Relaxed surfaces of Ga2InAlO6 (Cm)

Miller indices refer to the conventional cell with roughly a = 12.4 Å, b = 3.1 Å, c = 5.9 Å, beta = 103.3°. A slab's termination, or an adsorbate's site, needn't be the most stable one. Unless it was free, the lattice is the bulk crystal's, which may come from another functional.

A (010) slab (7 Al, 14 Ga, 7 In and 42 O atoms), relaxed in r2SCAN+rVV10:
70
Lattice="5.9099 0 0 -2.8661 12.014 0 0 0 23.5893" pbc="T T F"
O 3.486 2.51 6.289
O 2.809 10.091 6.932
In 3.026 4.307 6.999
O 2.879 6.257 7.11
O -0.087 9.531 7.109
O -0.042 6.108 7.229
O 0.608 1.82 7.275
Ga 4.766 1.888 7.36
Ga -1.518 10.617 7.379
Al -0.091 7.785 7.651
O 4.336 0.439 8.528
In 1.48 10.282 8.473
O 4.524 3.758 8.582
Ga 0.086 4.942 8.601
O 1.605 3.799 8.656
Ga 2.928 7.123 8.678
O -1.217 11.878 8.704
Al 1.344 1.77 8.862
O -1.335 7.942 8.931
O 1.273 8.014 8.855
O 2.858 10.135 10.136
Ga 4.41 1.126 10.232
O 2.697 1.922 10.237
In 3.088 4.07 10.197
O 0.032 5.908 10.245
O 0.072 9.832 10.243
O 0.21 1.818 10.298
O 2.909 6.132 10.256
Al -0.078 7.835 10.343
Ga -1.423 10.919 10.284
O 4.31 0.184 11.795
Al 1.35 1.833 11.795
O 1.546 3.76 11.795
O 4.439 3.863 11.795
Ga 0.061 4.89 11.795
Ga 2.983 7.117 11.795
O -1.251 7.897 11.795
O 1.27 7.935 11.795
In 1.578 10.106 11.795
O -1.37 11.966 11.795
Al -0.078 7.835 13.246
O 0.21 1.818 13.291
O 0.032 5.908 13.344
O 2.909 6.132 13.333
O 0.072 9.832 13.346
Ga -1.423 10.919 13.306
Ga 4.41 1.126 13.357
O 2.697 1.922 13.353
In 3.088 4.07 13.392
O 2.858 10.135 13.453
Al 1.344 1.77 14.727
O -1.335 7.942 14.658
O 1.273 8.014 14.734
O 1.605 3.799 14.934
Ga 2.928 7.123 14.912
O -1.217 11.878 14.886
O 4.524 3.758 15.008
Ga 0.086 4.942 14.988
O 4.336 0.439 15.061
In 1.48 10.282 15.116
Al -0.091 7.785 15.938
Ga 4.766 1.888 16.23
Ga -1.518 10.617 16.21
O 0.608 1.82 16.314
O -0.042 6.108 16.36
O 2.879 6.257 16.479
O -0.087 9.531 16.48
In 3.026 4.307 16.591
O 2.809 10.091 16.657
O 3.486 2.51 17.3

A (20-1) slab (3 Al, 6 Ga, 3 In and 18 O atoms), relaxed in r2SCAN+rVV10 with the first 10 atoms held:
30
Lattice="3.0831 0 0 1.5416 7.4917 0 0 0 27.5183" pbc="T T F"
Ga 1.542 0.306 11.909
O 3.083 1.148 12.471
O 1.542 3.944 12.737
O 3.083 6.248 12.894
In 3.083 2.791 13.759
Al 1.542 5.602 13.809
O 3.083 4.69 14.824
O 1.542 2.103 15.012
O 1.542 7.02 15.055
Ga 1.542 0.382 15.61
O 3.083 4.716 7.186
Ga 1.542 3.973 7.808
O 3.083 0.092 7.958
O 1.542 2.282 8.329
In 3.083 6.426 8.597
Al 3.083 1.499 9.117
O 1.542 5.1 9.521
O 1.542 0.545 10.106
O 3.083 2.9 10.416
Ga 1.542 3.792 10.869
Ga 3.083 4.382 16.671
O 1.542 5.231 17.175
O 1.542 0.436 17.447
O 3.083 2.996 17.9
In 1.542 6.776 18.635
Al 1.542 1.848 18.769
O 3.083 1.129 19.493
O 3.083 5.791 19.64
Ga 3.083 4.014 19.68
O 1.542 3.2 20.109

A (20-1) slab (5 Al, 10 Ga, 5 In and 30 O atoms), relaxed in r2SCAN+rVV10 with the first 19 atoms held:
50
Lattice="3.0831 0 0 1.5416 7.4917 0 0 0 36.9955" pbc="T T F"
Al 1.542 5.602 13.809
O 3.083 4.69 14.824
O 1.542 2.103 15.012
O 1.542 7.02 15.055
Ga 1.542 0.382 15.61
Ga 3.083 4.266 16.647
O 1.542 5.108 17.21
O 1.542 0.413 17.475
O 3.083 2.717 17.632
Al 1.542 2.07 18.548
In 1.542 6.751 18.498
O 3.083 1.158 19.562
O 1.542 3.489 19.794
O 3.083 6.064 19.751
Ga 3.083 4.342 20.348
Ga 3.083 0.735 21.386
O 1.542 1.577 21.948
O 3.083 4.373 22.214
O 1.542 6.677 22.371
O 3.083 4.715 7.198
Ga 1.542 3.964 7.808
O 3.083 0.089 8.002
O 1.542 2.281 8.365
In 3.083 6.422 8.638
Al 3.083 1.493 9.16
O 1.542 5.088 9.521
O 1.542 0.544 10.165
O 3.083 2.877 10.454
Ga 1.542 3.787 10.861
Ga 1.542 0.322 11.98
O 3.083 1.127 12.565
O 1.542 3.969 12.703
O 3.083 6.205 12.846
In 3.083 2.809 13.786
In 1.542 3.213 23.276
Al 3.083 6.044 23.301
O 1.542 5.129 24.298
O 3.083 2.538 24.525
O 3.083 7.483 24.488
Ga 3.083 0.796 25.133
Ga 1.542 4.812 26.147
O 3.083 5.671 26.654
O 3.083 0.852 26.958
O 1.542 3.432 27.393
In 3.083 7.194 28.143
Al 3.083 2.274 28.268
O 1.542 1.555 28.989
O 1.542 6.213 29.145
Ga 1.542 4.436 29.17
O 3.083 3.625 29.605

A (010) slab (11 Al, 22 Ga, 11 In and 66 O atoms), relaxed in r2SCAN+rVV10 with the first 50 atoms held:
110
Lattice="5.9099 0 0 -2.8661 12.014 0 0 0 29.7555" pbc="T T F"
O 4.406 0.223 11.795
Al 1.385 1.859 11.795
O 1.515 3.83 11.795
O 4.44 3.946 11.795
Ga 0.038 4.97 11.795
Ga 3.025 7.242 11.795
O -1.169 7.896 11.795
O 1.31 7.992 11.795
In 1.591 10.151 11.795
O -1.33 11.992 11.795
Ga 4.458 1.235 13.336
O 0.264 1.889 13.336
O 2.743 1.985 13.336
In 3.024 4.144 13.336
O 0.103 5.985 13.336
O 2.973 6.23 13.336
Al -0.048 7.866 13.336
O 0.082 9.837 13.336
O 3.006 9.953 13.336
Ga -1.395 10.977 13.336
O 4.406 0.223 14.878
Al 1.385 1.859 14.878
O 1.515 3.83 14.878
O 4.44 3.946 14.878
Ga 0.038 4.97 14.878
Ga 3.025 7.242 14.878
O -1.169 7.896 14.878
O 1.31 7.992 14.878
In 1.591 10.151 14.878
O -1.33 11.992 14.878
Ga 4.458 1.235 16.419
O 0.264 1.889 16.419
O 2.743 1.985 16.419
In 3.024 4.144 16.419
O 0.103 5.985 16.419
O 2.973 6.23 16.419
Al -0.048 7.866 16.419
O 0.082 9.837 16.419
O 3.006 9.953 16.419
Ga -1.395 10.977 16.419
O 4.406 0.223 17.961
Al 1.385 1.859 17.961
O 1.515 3.83 17.961
O 4.44 3.946 17.961
Ga 0.038 4.97 17.961
Ga 3.025 7.242 17.961
O -1.169 7.896 17.961
O 1.31 7.992 17.961
In 1.591 10.151 17.961
O -1.33 11.992 17.961
O 3.508 2.55 6.291
O 2.829 10.15 6.924
In 3.052 4.349 7
O 2.908 6.298 7.121
O -0.064 9.575 7.107
O -0.016 6.151 7.227
O 0.63 1.859 7.28
Ga 4.789 1.927 7.359
Ga -1.495 10.66 7.38
Al -0.065 7.827 7.651
O 4.352 0.484 8.529
In 1.503 10.326 8.469
O 4.541 3.803 8.587
Ga 0.104 4.983 8.598
O 1.625 3.837 8.652
Ga 2.961 7.168 8.687
O -1.194 11.917 8.711
Al 1.369 1.81 8.866
O -1.303 7.99 8.934
O 1.303 8.06 8.85
O 2.878 10.16 10.131
Ga 4.435 1.17 10.231
In 3.089 4.135 10.195
O 0.07 5.957 10.231
O 0.1 9.875 10.243
O 0.239 1.857 10.302
O 2.723 1.972 10.251
O 2.94 6.2 10.278
Al -0.026 7.874 10.343
Ga -1.406 10.944 10.285
Al -0.026 7.874 19.412
Ga 4.435 1.17 19.524
O 0.239 1.857 19.453
O 2.723 1.972 19.504
O 0.07 5.957 19.524
O 2.94 6.2 19.478
O 0.1 9.875 19.513
Ga -1.406 10.944 19.471
In 3.089 4.135 19.56
O 2.878 10.16 19.624
O -1.303 7.99 20.821
Al 1.369 1.81 20.889
O 1.303 8.06 20.905
O -1.194 11.917 21.045
O 1.625 3.837 21.103
Ga 2.961 7.168 21.068
O 4.352 0.484 21.226
O 4.541 3.803 21.168
Ga 0.104 4.983 21.157
In 1.503 10.326 21.286
Al -0.065 7.827 22.105
Ga 4.789 1.927 22.397
Ga -1.495 10.66 22.376
O 0.63 1.859 22.475
O -0.016 6.151 22.529
O 2.908 6.298 22.635
O -0.064 9.575 22.649
In 3.052 4.349 22.756
O 2.829 10.15 22.832
O 3.508 2.55 23.465
